Relaxed point defects in GaPtNi2 (P4/mmm)

Each is one defect in a periodic cell, named by the atoms that it adds and removes. Nearby atoms may have rearranged, and its site needn't be the most stable one. Unless it was free, the lattice is the bulk crystal's, which may come from another functional.

One Ga vacancy (Ga15Ni32Pt16, net moment 16.6 μB), relaxed in r2SCAN:
63
Lattice="-7.3231 -7.3231 0 7.3231 -7.3231 0 0 7.3231 7.4547" pbc="T T T"
Ga 0 -11.009 0
Pt -1.837 -9.16 0
Pt 1.837 -9.16 0
Ga -3.686 -7.323 0
Ga 0 -7.323 0
Ga 3.686 -7.323 0
Pt -5.526 -5.526 0
Pt -1.837 -5.486 0
Pt 1.837 -5.486 0
Pt 5.526 -5.526 0
Ga -3.662 -3.662 0
Ga 3.662 -3.662 0
Ga 0 -3.637 0
Pt -1.797 -1.797 0
Pt 1.797 -1.797 0
Ni -1.825 -10.994 1.858
Ni 1.825 -10.994 1.858
Ni 0 -9.158 1.861
Ni -3.671 -9.148 1.858
Ni 3.671 -9.148 1.858
Ni -1.835 -7.323 1.861
Ni 1.835 -7.323 1.861
Ni -3.671 -5.499 1.858
Ni 0 -5.489 1.861
Ni 3.671 -5.499 1.858
Ni -1.825 -3.652 1.858
Ni 1.825 -3.652 1.858
Ni 0 -1.81 1.853
Ni -1.81 0 1.853
Ni 1.81 0 1.853
Ni 0 1.81 1.853
Pt -1.831 -9.154 3.724
Pt 1.831 -9.154 3.724
Ga 0 -7.323 3.742
Pt -1.831 -5.492 3.724
Pt 1.831 -5.492 3.724
Ga -3.662 -3.662 3.727
Ga 0 -3.662 3.727
Ga 3.662 -3.662 3.727
Pt -1.831 -1.831 3.73
Pt 1.831 -1.831 3.73
Ga -3.662 0 3.727
Ga 0 0 3.713
Ga 3.662 0 3.727
Pt -1.831 1.831 3.73
Pt 1.831 1.831 3.73
Ga 0 3.662 3.727
Ni 0 -9.133 5.602
Ni -1.81 -7.323 5.602
Ni 1.81 -7.323 5.602
Ni 0 -5.513 5.602
Ni -1.825 -3.671 5.596
Ni 1.825 -3.671 5.596
Ni -3.671 -1.825 5.596
Ni 0 -1.835 5.593
Ni 3.671 -1.825 5.596
Ni -1.835 0 5.593
Ni 1.835 0 5.593
Ni -3.671 1.825 5.596
Ni 0 1.835 5.593
Ni 3.671 1.825 5.596
Ni -1.825 3.671 5.596
Ni 1.825 3.671 5.596
